Relaxed structures from a DFT study of Li on Ga's site in Ga2O3 (C2/m)

They can include metastable forms and reference structures, such as a clean host or a free molecule. Learned potentials proposed many of the starting structures, and made any amorphous part.

A periodic cell (Ga67LiO102, charge -2), relaxed in HSEsol:
170
Lattice="-3.3306 -4.5281 -11.1936 -1.3762 -12.0749 5.5968 -10.7897 6.0374 -5.5968" pbc="T T T"
Ga -13.436 1.504 -15.143
O -12.966 -4.531 -13.389
O -12.972 -1.51 -13.386
O -12.968 1.503 -13.384
Ga -10.104 -3.017 -12.842
Ga -10.121 0.002 -12.841
O -9.115 -4.52 -12.553
O -9.125 -1.502 -12.565
Ga -13.303 -6.041 -12.24
Ga -13.312 -3.023 -12.236
Ga -13.342 -0.001 -12.234
O -11.434 -6.038 -11.557
O -5.349 -4.526 -11.553
O -11.44 -3.018 -11.562
O -11.455 0 -11.557
O -13.474 -7.552 -10.843
O -7.39 -6.036 -10.843
O -13.465 -4.53 -10.847
O -7.389 -3.013 -10.844
O -13.486 -1.508 -10.845
Ga -11.605 -10.564 -10.157
Ga -11.601 -7.546 -10.155
Ga -11.607 -1.513 -10.16
Ga -11.614 1.506 -10.164
Ga -5.526 -6.039 -10.149
Ga -11.584 -4.53 -10.144
Ga -5.521 -3.015 -10.149
O -9.717 -1.513 -9.86
O -9.714 -7.542 -9.848
O -3.62 -6.044 -9.847
O -9.691 -4.528 -9.842
O -9.719 1.499 -9.83
Ga -8.721 -9.038 -9.525
Ga -8.702 -6.038 -9.499
Ga -8.704 -3.016 -9.503
Ga -8.728 -0.014 -9.532
O -11.946 -12.076 -9.009
O -11.958 -9.06 -9.006
O -5.823 -7.566 -9.023
O -11.967 -6.046 -9.015
O -5.836 -4.527 -9.016
O -11.967 -3.012 -9.018
O -5.813 -1.489 -9.024
O -11.96 0 -9.012
O -11.965 3.014 -9.012
O -8.266 -12.068 -7.771
O -8.268 -9.067 -7.767
O -8.112 -6.14 -7.831
O -8.111 -2.918 -7.836
O -8.265 0.01 -7.778
Ga -5.412 -1.513 -7.25
Ga -11.482 -0.01 -7.252
Ga -11.492 3.015 -7.255
Ga -5.401 -10.565 -7.246
Ga -11.492 -9.047 -7.244
Ga -5.42 -7.545 -7.249
Ga -11.463 -6.01 -7.247
Ga -5.488 -4.529 -7.222
Ga -11.46 -3.047 -7.25
O -4.415 -12.075 -6.961
O -10.516 -10.565 -6.956
O -4.414 -9.057 -6.969
O -10.51 -7.547 -6.967
O -4.436 -6.032 -6.979
O -10.518 -4.529 -6.987
O -4.433 -3.03 -6.979
O -10.503 -1.511 -6.974
O -10.509 1.509 -6.965
O -10.509 4.523 -6.962
Li -8.571 -4.528 -6.709
Ga -8.605 -13.58 -6.62
Ga -8.614 -10.552 -6.615
Ga -8.594 -7.48 -6.643
Ga -2.55 -3.028 -6.636
Ga -8.587 -1.576 -6.648
Ga -8.605 1.496 -6.63
O -6.723 -13.578 -5.96
O -12.83 -9.066 -5.956
O -12.82 -6.053 -5.951
O -6.717 1.53 -5.955
O -6.721 -10.581 -5.95
O -6.703 -7.595 -5.934
O -6.698 -1.462 -5.94
O -6.658 -4.529 -5.846
O -8.771 -12.081 -5.231
O -8.768 -9.101 -5.227
O -8.751 -6.188 -5.182
O -2.705 -4.531 -5.243
O -8.747 -2.872 -5.187
O -2.698 -1.515 -5.242
O -8.76 0.04 -5.239
O -8.768 3.025 -5.242
Ga -6.879 -12.063 -4.567
Ga -6.892 -9.042 -4.559
Ga -12.986 -7.55 -4.567
Ga -6.932 -6.011 -4.585
Ga -6.93 -3.044 -4.587
Ga -6.891 -0.01 -4.564
Ga -6.888 3.017 -4.566
O -4.991 -15.094 -4.249
O -4.976 -12.071 -4.242
O -4.982 -9.069 -4.228
O -11.106 -7.563 -4.22
O -5.007 -6.046 -4.203
O -11.075 -4.536 -4.219
O -5.008 -3.005 -4.207
O -11.096 -1.51 -4.223
O -4.986 0.021 -4.232
O -11.075 1.497 -4.245
Ga -4.009 -13.588 -3.95
Ga -10.101 -9.064 -3.954
Ga -10.082 -6.056 -3.971
Ga -4.045 -4.525 -3.952
Ga -10.075 -3.019 -3.974
Ga -10.085 -0.014 -3.963
Ga -10.102 3.011 -3.954
Ga -3.99 -10.567 -3.947
Ga -4.021 -7.546 -3.944
Ga -4.027 -1.502 -3.943
O -7.217 -10.563 -3.407
O -7.201 -7.556 -3.392
O -7.279 -4.528 -3.375
O -7.203 -1.496 -3.397
O -7.228 1.515 -3.411
O -3.558 -13.595 -2.187
O -3.542 -10.57 -2.183
O -9.647 -9.061 -2.186
O -3.554 -7.545 -2.18
O -9.659 -6.047 -2.185
O -3.559 -4.524 -2.187
O -9.654 -3.021 -2.189
O -3.549 -1.499 -2.185
O -3.547 1.519 -2.183
Ga -6.765 -10.567 -1.646
Ga -6.761 -7.548 -1.641
Ga -6.778 -4.527 -1.641
Ga -6.763 -1.507 -1.643
O -5.782 -12.078 -1.368
O -11.881 -4.532 -1.361
O -5.778 -9.06 -1.343
O -5.791 -6.033 -1.333
O -5.789 -3.021 -1.347
Ga -9.981 -4.532 -1.051
Ga -3.892 -12.082 -1.037
Ga -3.883 -9.057 -1.033
Ga -9.983 -7.551 -1.042
Ga -3.897 -6.03 -1.035
Ga -3.897 -3.011 -1.032
Ga -3.894 0.007 -1.023
O -2.024 -9.046 -0.353
O -8.101 -7.546 -0.355
O -2.024 -6.034 -0.36
O -8.113 -4.534 -0.353
O -2.025 -3.023 -0.365
O -4.053 -10.563 0.356
O -4.062 -7.539 0.365
O -10.148 -6.044 0.358
O -4.062 -4.526 0.367
Ga -2.168 -10.57 1.026
Ga -2.186 -7.553 1.036
Ga -2.182 -4.537 1.031
O -6.366 -9.044 1.368
O -6.378 -6.026 1.373
Ga -5.375 -10.552 1.653
Ga -5.388 -7.531 1.66
O -2.543 -12.075 2.184
O -2.539 -9.063 2.186
O -2.537 -6.042 2.187
Ga -2.074 -12.077 3.942
Ga -2.067 -9.057 3.943
